Relaxed structures from a DFT study of iPrOH adsorbed on Si(100)-(2×1), with one H on each dimer atom

They can include metastable forms and reference structures, such as a clean host or a free molecule. Learned potentials proposed many of the starting structures, and made any amorphous part.

A slab (C3H32OSi56), relaxed in r2SCAN+rVV10 with the first 32 atoms held:
92
Lattice="10.8715 0 0 0 10.8715 0 0 0 31" pbc="T T F"
H 0.806 0.806 5.006
H 6.239 0.804 5
H 1.912 1.912 5.006
H 7.35 1.914 5
H 3.524 3.524 5.006
H 8.957 3.522 5
H 4.63 4.63 5.006
H 10.068 4.632 5
H 0.804 6.239 5
H 6.242 6.242 5.006
H 7.348 7.348 5.006
H 1.914 7.35 5
H 3.522 8.957 5
H 8.959 8.959 5.006
H 4.632 10.068 5
H 10.066 10.066 5.006
Si 0 0 5.928
Si 5.436 0 5.928
Si 2.718 2.718 5.928
Si 8.154 2.718 5.928
Si 0 5.436 5.928
Si 5.436 5.436 5.928
Si 2.718 8.154 5.928
Si 8.154 8.154 5.928
Si 4.077 1.359 7.287
Si 9.513 1.359 7.287
Si 1.359 4.077 7.287
Si 6.795 4.077 7.287
Si 4.077 6.795 7.287
Si 9.513 6.795 7.287
Si 1.359 9.513 7.287
Si 6.795 9.513 7.287
Si 8.133 0.022 8.644
Si 5.459 2.695 8.642
Si 10.85 2.74 8.644
Si 8.177 5.413 8.642
Si 2.694 5.462 8.644
Si 0.024 8.132 8.644
Si 5.41 8.178 8.644
Si 2.74 10.848 8.644
Si 1.356 1.355 9.921
Si 4.077 4.079 9.915
Si 6.794 6.796 9.915
Si 9.518 9.516 9.921
Si 6.793 1.357 10.081
Si 9.515 4.079 10.081
Si 1.364 6.803 10.086
Si 4.07 9.509 10.086
Si 2.717 2.72 11.227
Si 5.438 5.435 11.232
Si 8.153 8.156 11.228
Si 0.011 10.861 11.247
Si 8.156 2.716 11.476
Si 0.002 5.444 11.479
Si 2.714 8.159 11.503
Si 5.429 10.87 11.479
Si 9.588 1.284 12.718
Si 3.995 1.434 12.718
Si 1.433 4.005 12.717
Si 6.725 4.149 12.717
Si 4.158 6.718 12.726
Si 9.44 6.878 12.72
Si 6.868 9.439 12.717
Si 1.286 9.587 12.765
Si 0.5 2.222 13.935
Si 4.938 3.215 13.932
Si 3.236 4.913 13.93
Si 7.658 5.936 13.932
Si 5.96 7.638 13.934
Si 8.651 10.372 13.936
Si 2.206 0.527 13.951
Si 10.348 8.668 13.954
H 0.121 2.608 15.328
H 5.309 2.841 15.33
H 2.872 5.269 15.337
H 8.033 5.562 15.329
H 5.607 8.003 15.339
H 8.265 10.752 15.329
H 2.587 0.221 15.357
H 10.658 8.289 15.36
H 3.284 7.49 15.497
O 2.661 8.226 15.467
H 1.597 9.37 16.721
C 2.356 8.588 16.821
H 4.006 9.977 16.934
H 0.906 7.002 17.04
C 3.58 9.158 17.515
C 1.766 7.408 17.573
H 4.346 8.385 17.629
H 2.512 6.614 17.678
H 3.327 9.53 18.51
H 1.45 7.704 18.575

A slab (C3H32OSi56), relaxed in r2SCAN+rVV10 with the first 32 atoms held:
92
Lattice="10.8715 0 0 0 10.8715 0 0 0 31" pbc="T T F"
H 0.806 0.806 5.006
H 6.239 0.804 5
H 1.912 1.912 5.006
H 7.35 1.914 5
H 3.524 3.524 5.006
H 8.957 3.522 5
H 4.63 4.63 5.006
H 10.068 4.632 5
H 0.804 6.239 5
H 6.242 6.242 5.006
H 7.348 7.348 5.006
H 1.914 7.35 5
H 3.522 8.957 5
H 8.959 8.959 5.006
H 4.632 10.068 5
H 10.066 10.066 5.006
Si 0 0 5.928
Si 5.436 0 5.928
Si 2.718 2.718 5.928
Si 8.154 2.718 5.928
Si 0 5.436 5.928
Si 5.436 5.436 5.928
Si 2.718 8.154 5.928
Si 8.154 8.154 5.928
Si 4.077 1.359 7.287
Si 9.513 1.359 7.287
Si 1.359 4.077 7.287
Si 6.795 4.077 7.287
Si 4.077 6.795 7.287
Si 9.513 6.795 7.287
Si 1.359 9.513 7.287
Si 6.795 9.513 7.287
Si 8.133 0.023 8.644
Si 5.459 2.697 8.643
Si 10.849 2.739 8.643
Si 8.175 5.413 8.643
Si 2.695 5.462 8.644
Si 0.026 8.131 8.644
Si 5.41 8.177 8.644
Si 2.741 10.846 8.644
Si 1.357 1.354 9.917
Si 4.08 4.083 9.917
Si 6.79 6.793 9.917
Si 9.519 9.515 9.918
Si 6.795 1.359 10.081
Si 9.513 4.077 10.081
Si 1.365 6.801 10.087
Si 4.072 9.507 10.087
Si 2.718 2.72 11.221
Si 5.428 5.445 11.244
Si 8.155 8.153 11.221
Si 0.01 10.863 11.245
Si 8.154 2.718 11.482
Si 0.003 5.438 11.477
Si 2.718 8.154 11.506
Si 5.434 10.87 11.477
Si 9.588 1.282 12.722
Si 4 1.438 12.711
Si 1.438 4.002 12.712
Si 6.718 4.152 12.722
Si 9.438 6.874 12.712
Si 6.874 9.436 12.711
Si 4.149 6.72 12.756
Si 1.286 9.585 12.757
Si 2.209 0.528 13.939
Si 0.502 2.223 13.935
Si 4.928 3.22 13.937
Si 3.221 4.917 13.948
Si 7.66 5.937 13.934
Si 5.965 7.643 13.937
Si 10.353 8.657 13.947
Si 8.656 10.364 13.937
H 2.609 0.205 15.34
H 0.131 2.605 15.331
H 5.304 2.833 15.33
H 2.819 5.24 15.345
H 8.04 5.567 15.331
H 5.642 8.04 15.341
H 10.673 8.256 15.345
H 8.269 10.74 15.33
O 2.751 8.174 15.499
H 3.465 8.82 15.549
H 1.593 7.092 16.722
C 2.376 7.846 16.846
H 0.987 9.495 16.99
H 3.958 6.387 17.062
C 3.547 7.241 17.602
C 1.807 9.059 17.56
H 4.341 7.983 17.727
H 2.581 9.823 17.686
H 3.239 6.912 18.596
H 1.439 8.789 18.552
